Relaxed structures: Pm-3m TiRu(111) on Pnma BiF3(100)

2 cells of TiRu(111) on 1 of BiF3(100), with [10-1] along [001]; the film is strained by +0.9% and −4.8% in the plane and +2.3% along its normal. The learned potential PET-MAD placed the film on the substrate, for up to three pairs of terminations. DFT then relaxed up to 6 Å on each side of the interface, with the rest of the substrate held and the rest of the film rigid, and the same atoms of each slab alone.

The interface (12 Bi, 36 F, 14 Ru and 14 Ti atoms), relaxed in r2SCAN+rVV10:
76
Lattice="4.3694 0 0 0 7.1461 0 0 0 46.08" pbc="T T F"
F 2.31 1.78 6.592
Bi 4.094 1.781 7.754
F 0.428 4.011 7.836
F 0.437 6.705 7.832
F 2.664 0.524 9.035
F 2.661 3.041 9.034
Bi 1.617 5.353 9.139
F 0.304 1.781 10.07
F 4.081 5.359 10.207
Bi 2.443 1.782 11.035
F 1.73 4.055 11.208
F 1.735 6.655 11.209
F 3.943 0.486 12.418
F 3.943 3.087 12.418
Bi 0.295 5.36 12.645
F 1.885 1.787 13.432
F 2.485 5.36 13.626
Bi 4.074 1.787 14.413
F 0.427 4.059 14.64
F 0.427 6.66 14.64
F 2.611 0.486 15.809
F 2.611 3.087 15.809
Bi 1.89 5.36 16.035
F 0.3 1.787 16.822
F 4.069 5.36 17.016
Bi 2.48 1.787 17.803
F 1.758 4.059 18.03
F 1.758 6.66 18.03
F 3.943 0.486 19.199
F 3.943 3.087 19.199
Bi 0.295 5.36 19.426
F 1.885 1.787 20.212
F 2.485 5.36 20.407
Bi 4.074 1.787 21.193
F 0.462 4.031 21.397
F 0.461 6.684 21.404
F 2.634 3.064 22.641
F 2.64 0.504 22.657
Bi 1.847 5.35 22.852
F 0.447 1.792 23.602
F 4.059 5.336 23.677
Bi 2.342 1.799 24.593
F 1.69 4.002 24.841
F 1.673 6.707 24.819
F 0.866 1.796 26.291
Bi 0.366 5.46 26.469
F 2.94 0.413 26.9
F 3.43 3.238 26.963
Ru 0.237 0.838 28.117
Ru 2.163 4.425 28.16
Ti 0.119 3.223 28.693
Ti 2.318 6.837 28.65
Ru 2.329 2.015 29.827
Ru 0.099 5.613 29.758
Ti 0.145 0.833 30.591
Ti 2.305 4.429 30.588
Ru 0.136 3.213 31.54
Ru 2.311 6.776 31.553
Ti 2.323 2.014 32.385
Ti 0.126 5.585 32.385
Ru 0.133 0.809 33.33
Ru 2.318 4.382 33.33
Ti 0.133 3.191 34.234
Ti 2.318 6.764 34.234
Ru 2.319 1.977 35.127
Ru 0.134 5.55 35.127
Ti 0.135 0.776 36.057
Ti 2.32 4.349 36.057
Ru 0.136 3.143 36.925
Ru 2.321 6.716 36.925
Ti 2.322 1.941 37.911
Ti 0.137 5.514 37.911
Ru 0.137 0.745 38.637
Ru 2.322 4.318 38.637
Ti 0.138 3.076 39.524
Ti 2.323 6.649 39.524

The strained slab of Pm-3m TiRu(111) alone (14 Ru and 14 Ti atoms), relaxed in r2SCAN+rVV10:
28
Lattice="4.3694 0 0 0 7.1461 0 0 0 25.6" pbc="T T F"
Ru 0.13 0.784 7.119
Ru 2.315 4.357 7.119
Ti 0.13 3.178 7.787
Ti 2.314 6.751 7.787
Ru 2.315 1.968 8.71
Ru 0.13 5.541 8.71
Ti 0.13 0.776 9.534
Ti 2.315 4.349 9.534
Ru 0.13 3.152 10.483
Ru 2.315 6.725 10.483
Ti 2.315 1.954 11.363
Ti 0.13 5.527 11.363
Ru 0.13 0.754 12.277
Ru 2.314 4.327 12.277
Ti 0.13 3.137 13.181
Ti 2.314 6.71 13.181
Ru 2.316 1.922 14.074
Ru 0.131 5.495 14.074
Ti 0.132 0.722 15.004
Ti 2.317 4.295 15.004
Ru 0.133 3.088 15.872
Ru 2.318 6.661 15.872
Ti 2.319 1.887 16.858
Ti 0.134 5.46 16.858
Ru 0.134 0.69 17.583
Ru 2.319 4.263 17.583
Ti 0.135 3.022 18.471
Ti 2.32 6.595 18.471

The interface (12 Bi, 36 F, 14 Ru and 14 Ti atoms), relaxed in r2SCAN+rVV10:
76
Lattice="4.3694 0 0 0 7.1461 0 0 0 48" pbc="T T F"
F 2.31 1.78 7.126
Bi 4.094 1.781 8.288
F 0.428 4.011 8.37
F 0.437 6.705 8.366
F 2.664 0.524 9.569
F 2.661 3.041 9.568
Bi 1.617 5.353 9.673
F 0.304 1.781 10.603
F 4.081 5.359 10.741
Bi 2.443 1.782 11.569
F 1.73 4.055 11.742
F 1.735 6.655 11.743
F 3.943 0.486 12.952
F 3.943 3.087 12.952
Bi 0.295 5.36 13.179
F 1.885 1.787 13.966
F 2.485 5.36 14.16
Bi 4.074 1.787 14.947
F 0.427 4.059 15.173
F 0.427 6.66 15.173
F 2.611 0.486 16.342
F 2.611 3.087 16.342
Bi 1.89 5.36 16.569
F 0.3 1.787 17.356
F 4.069 5.36 17.55
Bi 2.48 1.787 18.337
F 1.758 4.059 18.564
F 1.758 6.66 18.564
F 3.943 0.486 19.733
F 3.943 3.087 19.733
Bi 0.295 5.36 19.959
F 1.885 1.787 20.746
F 2.485 5.36 20.941
Bi 4.074 1.787 21.727
F 0.43 6.702 21.948
F 0.461 4.011 21.965
F 2.587 0.559 23.209
F 2.675 3.027 23.224
Bi 1.683 5.398 23.517
F 0.39 1.685 24.231
F 3.953 5.444 24.248
Bi 2.397 1.788 25.058
F 1.458 3.834 25.194
F 1.66 6.813 25.4
F 3.253 4.05 27.255
F 1.08 2.432 27.525
Bi 0.9 4.99 27.456
F 3.384 6.667 27.605
Ti 1.065 2.511 29.417
Ti 3.215 6.453 29.455
Ru 1.033 5.05 30.283
Ru 3.221 1.5 30.516
Ti 3.225 3.898 31.129
Ti 1.03 0.281 31.256
Ru 1.039 2.709 32.177
Ru 3.22 6.237 32.179
Ti 3.222 1.512 33.056
Ti 1.04 5.044 33.05
Ru 1.038 0.289 33.962
Ru 3.224 3.87 33.961
Ti 1.038 2.664 34.858
Ti 3.223 6.237 34.858
Ru 3.223 1.473 35.763
Ru 1.038 5.046 35.763
Ti 1.038 0.263 36.677
Ti 3.223 3.836 36.677
Ru 1.041 2.63 37.556
Ru 3.225 6.203 37.556
Ti 3.224 1.42 38.512
Ti 1.039 4.993 38.512
Ru 1.042 0.223 39.297
Ru 3.227 3.796 39.297
Ti 1.042 2.584 40.286
Ti 3.227 6.157 40.286
Ru 3.228 1.378 40.913
Ru 1.043 4.951 40.913

The strained slab of Pm-3m TiRu(111) alone (14 Ru and 14 Ti atoms), relaxed in r2SCAN+rVV10:
28
Lattice="4.3694 0 0 0 7.1461 0 0 0 25.6" pbc="T T F"
Ti 1.146 2.791 7.118
Ti 3.33 6.364 7.117
Ru 3.331 1.57 7.997
Ru 1.146 5.143 7.997
Ti 1.146 0.379 8.726
Ti 3.331 3.953 8.726
Ru 1.146 2.752 9.712
Ru 3.33 6.325 9.712
Ti 3.33 1.559 10.609
Ti 1.146 5.132 10.609
Ru 1.146 0.352 11.525
Ru 3.331 3.925 11.525
Ti 1.146 2.719 12.417
Ti 3.331 6.292 12.417
Ru 3.331 1.528 13.321
Ru 1.146 5.101 13.321
Ti 1.146 0.317 14.236
Ti 3.331 3.89 14.236
Ru 1.148 2.685 15.115
Ru 3.333 6.258 15.115
Ti 3.332 1.474 16.071
Ti 1.147 5.048 16.071
Ru 1.15 0.278 16.855
Ru 3.334 3.851 16.855
Ti 1.15 2.639 17.844
Ti 3.335 6.212 17.844
Ru 3.335 1.433 18.471
Ru 1.151 5.006 18.471

The interface (12 Bi, 36 F, 14 Ru and 14 Ti atoms), relaxed in r2SCAN+rVV10:
76
Lattice="4.3694 0 0 0 7.1461 0 0 0 46.08" pbc="T T F"
F 2.811 0.297 6.585
F 2.796 3.282 6.578
Bi 1.998 5.362 7.055
F 0.526 1.796 7.66
F 4.034 5.355 7.799
Bi 2.782 1.791 8.306
F 1.818 4.114 8.819
F 1.814 6.609 8.819
F 3.972 0.442 10.04
F 3.977 3.136 10.041
Bi 0.252 5.361 10.354
F 1.942 1.787 11.123
F 2.495 5.36 11.265
Bi 4.074 1.787 12.039
F 0.427 4.059 12.266
F 0.427 6.66 12.266
F 2.611 0.486 13.435
F 2.611 3.087 13.435
Bi 1.89 5.36 13.662
F 0.3 1.787 14.448
F 4.069 5.36 14.643
Bi 2.48 1.787 15.429
F 1.758 4.059 15.656
F 1.758 6.66 15.656
F 3.943 0.486 16.825
F 3.943 3.087 16.825
Bi 0.295 5.36 17.052
F 1.885 1.787 17.838
F 2.485 5.36 18.033
Bi 4.074 1.787 18.819
F 0.427 4.059 19.046
F 0.427 6.66 19.046
F 2.611 0.486 20.215
F 2.611 3.087 20.215
Bi 1.89 5.36 20.442
F 0.258 1.788 21.23
F 4.019 5.367 21.456
Bi 2.663 1.799 22.225
F 1.648 4.061 22.354
F 1.658 6.652 22.376
F 3.9 0.438 23.557
F 3.895 3.144 23.568
Bi 0.3 5.381 23.753
F 2.29 5.307 24.61
F 1.622 0.935 25.757
Bi 3.854 1.679 26.115
F 1.287 3.432 26.292
F 3.962 6.459 26.264
Ti 1.561 3.189 28.118
Ti 3.801 6.41 28.146
Ru 3.781 1.785 28.968
Ru 1.605 5.375 29.211
Ti 1.607 0.637 29.825
Ti 3.78 4.149 29.937
Ru 1.6 2.969 30.866
Ru 3.789 6.587 30.868
Ti 3.786 1.779 31.742
Ti 1.601 5.387 31.744
Ru 1.603 0.602 32.65
Ru 3.786 4.168 32.652
Ti 1.602 2.97 33.547
Ti 3.787 6.543 33.547
Ru 3.787 1.779 34.451
Ru 1.602 5.352 34.451
Ti 1.602 0.568 35.366
Ti 3.787 4.141 35.366
Ru 1.605 2.935 36.245
Ru 3.789 6.508 36.245
Ti 3.788 1.725 37.201
Ti 1.603 5.298 37.201
Ru 1.606 0.528 37.986
Ru 3.791 4.102 37.986
Ti 1.606 2.889 38.975
Ti 3.791 6.463 38.975
Ru 3.791 1.684 39.601
Ru 1.607 5.257 39.601
